Relaxed crystal structures

V2MoO8 (Pmmn), relaxed in r2SCAN:
{"group": "Pmmn", "origin": 2, "cell": {"a": 18.799, "b": 3.634, "c": 4.277}, "sites": [["V", "4f", 0.0607, 0.25, 0.8919], ["Mo", "2a", 0.25, 0.25, 0.0896], ["O", "4f", 0.0629, 0.25, 0.5237], ["O", "4f", 0.9587, 0.25, 0.0091], ["O", "4f", 0.1512, 0.25, 1.0035], ["O", "2a", 0.25, 0.25, 0.4845], ["O", "2b", 0.25, 0.75, 0.9869]]}

V2MoO8 (Pmn21), relaxed in r2SCAN:
{"group": "Pmn2_1", "cell": {"a": 3.561, "b": 4.138, "c": 19.639}, "sites": [["V", "2a", 0, 0.9071, 0.0643], ["V", "2a", 0, 0.0601, 0.2423], ["Mo", "2a", 0, 0.8811, 0.4313], ["O", "2a", 0, 0.523, 0.0585], ["O", "2a", 0, 0.4415, 0.2464], ["O", "2a", 0, 0.4709, 0.4335], ["O", "2a", 0, 0.0098, 0.9548], ["O", "2a", 0, -0.013, 0.1482], ["O", "2a", 0, -0.0358, 0.345], ["O", "2a", 0, -0.0095, 0.5372], ["O", "2a", 0.5, 0.9633, 0.2484]]}

VO(AsO4) (P4/n), relaxed in r2SCAN:
{"group": "P4/n", "origin": 2, "cell": {"a": 6.15, "c": 4.424}, "sites": [["As", "2a", 0.25, 0.75, 0], ["V", "2c", 0.25, 0.25, 0.3048], ["O", "2c", 0.25, 0.25, 0.6609], ["O", "8g", 0.3218, 0.5399, 0.221]]}

V4MoO13 (Pm), relaxed in r2SCAN:
{"group": "Pm", "cell": {"a": 15.38, "b": 7.139, "c": 4.26, "beta": 89.8}, "sites": [["V", "1a", 0.305, 0, 0.08], ["V", "1a", 0.0809, 0, 0.8966], ["V", "1b", 0.081, 0.5, 0.897], ["V", "1b", 0.5472, 0.5, 0.8909], ["V", "2c", 0.706, 0.2518, 0.1092], ["V", "2c", 0.9291, 0.25, 0.1174], ["Mo", "1b", 0.3129, 0.5, 0.0766], ["Mo", "1a", 0.5443, 0, 0.8885], ["O", "2c", 0.3166, 0.2479, 0.9765], ["O", "1a", 0.9516, 0, 0.0136], ["O", "1a", 0.1903, 0, 0.9971], ["O", "1a", 0.4341, 0, 0.9789], ["O", "1a", 0.6787, 0, 0.0063], ["O", "1a", 0.0807, 0, 0.5261], ["O", "1a", 0.3099, 0, 0.4498], ["O", "1a", 0.5463, 0, 0.4908], ["O", "1b", 0.9522, 0.5, 0.0128], ["O", "1b", 0.1912, 0.5, 0.9983], ["O", "1b", 0.4395, 0.5, 0.9909], ["O", "1b", 0.6777, 0.5, 0.0078], ["O", "1b", 0.0818, 0.5, 0.5268], ["O", "1b", 0.3144, 0.5, 0.4731], ["O", "1b", 0.5482, 0.5, 0.5197], ["O", "2c", 0.5753, 0.2498, 0.9951], ["O", "2c", 0.8162, 0.2513, 0.0081], ["O", "2c", 0.0544, 0.2502, 1.0024], ["O", "2c", 0.7052, 0.2502, 0.4795], ["O", "2c", 0.9261, 0.2503, 0.4866]]}

V4WO13 (Pm), relaxed in r2SCAN:
{"group": "Pm", "cell": {"a": 15.451, "b": 7.174, "c": 4.15, "beta": 89.78}, "sites": [["V", "1a", 0.305, 0, 0.08], ["V", "1a", 0.0809, 0, 0.9027], ["V", "1b", 0.0801, 0.5, 0.9032], ["V", "1b", 0.5461, 0.5, 0.8964], ["V", "2c", 0.7059, 0.2527, 0.1079], ["V", "2c", 0.9289, 0.2497, 0.1179], ["W", "1b", 0.3122, 0.5, 0.069], ["W", "1a", 0.5438, 0, 0.9026], ["O", "2c", 0.3147, 0.2465, 0.9789], ["O", "1a", 0.9504, 0, 0.0174], ["O", "1a", 0.1892, 0, 0.9968], ["O", "1a", 0.4324, 0, 0.9836], ["O", "1a", 0.6772, 0, 0.0089], ["O", "1a", 0.0791, 0, 0.5215], ["O", "1a", 0.3088, 0, 0.4598], ["O", "1a", 0.5465, 0, 0.4864], ["O", "1b", 0.9512, 0.5, 0.0158], ["O", "1b", 0.1906, 0.5, 0.999], ["O", "1b", 0.4379, 0.5, 0.9911], ["O", "1b", 0.677, 0.5, 0.0084], ["O", "1b", 0.0802, 0.5, 0.5228], ["O", "1b", 0.3137, 0.5, 0.4844], ["O", "1b", 0.548, 0.5, 0.5153], ["O", "2c", 0.574, 0.251, 0.9976], ["O", "2c", 0.8154, 0.2511, 0.0111], ["O", "2c", 0.0534, 0.2506, 0.0063], ["O", "2c", 0.7041, 0.2511, 0.4886], ["O", "2c", 0.9258, 0.2504, 0.4972]]}

V4MoO13 (P1), relaxed in r2SCAN:
{"group": "P1", "cell": {"a": 15.359, "b": 7.153, "c": 4.257, "alpha": 89.78, "beta": 89.8, "gamma": 89.97}, "sites": [["V", "1a", 0.305, 0.0155, 0.08], ["V", "1a", 0.0807, -0.003, 0.897], ["V", "1a", 0.0803, 0.497, 0.8975], ["V", "1a", 0.5465, 0.4975, 0.891], ["V", "1a", 0.7054, 0.2493, 0.1089], ["V", "1a", 0.7054, 0.7456, 0.1091], ["V", "1a", 0.9288, 0.2472, 0.1176], ["V", "1a", 0.9288, 0.7475, 0.1176], ["Mo", "1a", 0.3122, 0.5127, 0.0777], ["Mo", "1a", 0.5438, -0.0024, 0.8882], ["O", "1a", 0.3158, 0.2524, 0.9748], ["O", "1a", 0.3157, 0.7566, 0.9777], ["O", "1a", 0.9509, -0.0027, 0.0147], ["O", "1a", 0.1898, -0.0015, 0.9968], ["O", "1a", 0.4335, -0.0008, 0.9787], ["O", "1a", 0.6781, -0.0025, 0.0066], ["O", "1a", 0.0802, -0.0028, 0.5261], ["O", "1a", 0.3099, 0.0112, 0.4504], ["O", "1a", 0.5457, -0.0022, 0.4903], ["O", "1a", 0.9516, 0.4973, 0.0136], ["O", "1a", 0.1908, 0.4987, 0.9995], ["O", "1a", 0.4387, 0.4992, 0.9915], ["O", "1a", 0.6769, 0.4976, 0.0082], ["O", "1a", 0.0813, 0.4974, 0.5271], ["O", "1a", 0.3139, 0.5097, 0.4746], ["O", "1a", 0.5475, 0.4981, 0.5196], ["O", "1a", 0.5746, 0.2474, 0.9939], ["O", "1a", 0.5745, 0.7478, 0.9944], ["O", "1a", 0.8156, 0.2488, 0.0078], ["O", "1a", 0.8156, 0.746, 0.008], ["O", "1a", 0.0539, 0.2475, 0.0023], ["O", "1a", 0.0539, 0.7468, 0.0024], ["O", "1a", 0.7045, 0.2471, 0.4795], ["O", "1a", 0.7045, 0.7467, 0.4796], ["O", "1a", 0.9256, 0.2471, 0.4869], ["O", "1a", 0.9256, 0.7465, 0.487]]}

V4MoO13 (P1), no spin, relaxed in r2SCAN:
{"group": "P1", "cell": {"a": 15.392, "b": 7.145, "c": 4.255, "alpha": 89.8, "beta": 89.69, "gamma": 89.98}, "sites": [["V", "1a", 0.308, 0.018, 0.08], ["V", "1a", 0.0798, 0.0011, 0.904], ["V", "1a", 0.0692, 0.5008, 0.8982], ["V", "1a", 0.5379, 0.0011, 0.8995], ["V", "1a", 0.6997, 0.2476, 0.1169], ["V", "1a", 0.6998, 0.7548, 0.1167], ["V", "1a", 0.9226, 0.2481, 0.1222], ["V", "1a", 0.9228, 0.7542, 0.1221], ["Mo", "1a", 0.2977, 0.5148, 0.0853], ["Mo", "1a", 0.5405, 0.5013, 0.8966], ["O", "1a", 0.3116, 0.2582, 0.9777], ["O", "1a", 0.3098, 0.7569, 0.9809], ["O", "1a", 0.9455, 0.0011, 0.0192], ["O", "1a", 0.1879, 0.0032, 0.9953], ["O", "1a", 0.4315, 0.0013, 0.9919], ["O", "1a", 0.6724, 0.0014, 0.0165], ["O", "1a", 0.0772, 0.0012, 0.5322], ["O", "1a", 0.3089, 0.0143, 0.4503], ["O", "1a", 0.5416, 0.0017, 0.5269], ["O", "1a", 0.9449, 0.5012, 0.0156], ["O", "1a", 0.1809, 0.5013, 1.0089], ["O", "1a", 0.4296, 0.5044, 0.9935], ["O", "1a", 0.6722, 0.5012, 0.0139], ["O", "1a", 0.0728, 0.5012, 0.5284], ["O", "1a", 0.3023, 0.512, 0.4825], ["O", "1a", 0.5408, 0.5014, 0.4991], ["O", "1a", 0.569, 0.2513, 1.0033], ["O", "1a", 0.5695, 0.7512, 1.0026], ["O", "1a", 0.8099, 0.2517, 0.0147], ["O", "1a", 0.81, 0.7506, 0.0145], ["O", "1a", 0.0481, 0.2514, 0.0066], ["O", "1a", 0.0483, 0.7505, 0.0067], ["O", "1a", 0.699, 0.2499, 0.4876], ["O", "1a", 0.699, 0.7515, 0.4874], ["O", "1a", 0.9199, 0.2491, 0.4919], ["O", "1a", 0.92, 0.7522, 0.4918]]}

V4MoO13 (Pmm2), relaxed in r2SCAN:
{"group": "Pmm2", "cell": {"a": 3.598, "b": 15.138, "c": 4.327}, "sites": [["V", "2g", 0, 0.2351, 0], ["V", "2h", 0.5, 0.3871, 0.2211], ["Mo", "1a", 0, 0, 0.1953], ["O", "1a", 0, 0, 0.585], ["O", "1c", 0.5, 0, 0.0826], ["O", "1d", 0.5, 0.5, 0.1112], ["O", "2g", 0, 0.1229, 0.1118], ["O", "2g", 0, 0.2324, 0.6362], ["O", "2g", 0, 0.3628, 0.1188], ["O", "2h", 0.5, 0.2596, 0.1015], ["O", "2h", 0.5, 0.3891, 0.5846]]}

V4MoO13 (Pm), no spin, relaxed in r2SCAN:
{"group": "Pm", "cell": {"a": 3.606, "b": 15.109, "c": 4.325, "beta": 89.64}, "sites": [["V", "2c", 0, 0.235, 0], ["V", "2c", 0.5005, 0.3869, 0.2209], ["Mo", "1a", 0.0494, 0, 0.1945], ["O", "1a", 0.0449, 0, 0.5847], ["O", "1a", 0.5277, 0, 0.0796], ["O", "1b", 0.5006, 0.5, 0.1106], ["O", "2c", 0.005, 0.1226, 0.1118], ["O", "2c", 0.0017, 0.2323, 0.636], ["O", "2c", 0.0007, 0.3627, 0.1193], ["O", "2c", 0.5006, 0.2594, 0.1007], ["O", "2c", 0.4987, 0.389, 0.5845]]}

V4MoO13 (P1), relaxed in r2SCAN:
{"group": "P1", "cell": {"a": 15.361, "b": 7.151, "c": 5.563, "alpha": 49.66, "beta": 89.91, "gamma": 89.93}, "sites": [["V", "1a", 0.305, 0.9755, 0.08], ["V", "1a", 0.0816, 0.0467, 0.8836], ["V", "1a", 0.0808, 0.5463, 0.8845], ["V", "1a", 0.5476, 0.5603, 0.8589], ["V", "1a", 0.7057, 0.1964, 0.092], ["V", "1a", 0.7057, 0.6907, 0.0919], ["V", "1a", 0.9292, 0.1877, 0.1023], ["V", "1a", 0.9292, 0.6883, 0.1024], ["Mo", "1a", 0.3134, 0.4801, 0.0491], ["Mo", "1a", 0.5428, 0.045, 0.8896], ["O", "1a", 0.3157, 0.2759, 0.9298], ["O", "1a", 0.3159, 0.7523, 1.0023], ["O", "1a", 0.952, 0.9896, -0.001], ["O", "1a", 0.1906, -0.003, 0.9869], ["O", "1a", 0.4334, -0.0065, 0.9976], ["O", "1a", 0.6774, 0.9906, -0.002], ["O", "1a", 0.0817, 0.2337, 0.511], ["O", "1a", 0.3074, 0.8032, 0.4555], ["O", "1a", 0.5403, 0.2443, 0.4928], ["O", "1a", 0.9518, 0.4895, -0.0009], ["O", "1a", 0.1916, 0.4986, 0.9836], ["O", "1a", 0.439, 0.5218, 0.94], ["O", "1a", 0.6785, 0.4987, -0.018], ["O", "1a", 0.0809, 0.7326, 0.5128], ["O", "1a", 0.3197, 0.2561, 0.4413], ["O", "1a", 0.5524, 0.7485, 0.4833], ["O", "1a", 0.5747, 0.2539, 0.9783], ["O", "1a", 0.5747, 0.7475, 0.9782], ["O", "1a", 0.816, 0.2423, -0.0076], ["O", "1a", 0.816, 0.744, -0.0077], ["O", "1a", 0.0545, 0.2446, -0.0111], ["O", "1a", 0.0545, 0.7441, -0.0113], ["O", "1a", 0.7048, 0.0139, 0.464], ["O", "1a", 0.7048, 0.4994, 0.4639], ["O", "1a", 0.9262, 0.0014, 0.4733], ["O", "1a", 0.9262, 0.5019, 0.4733]]}
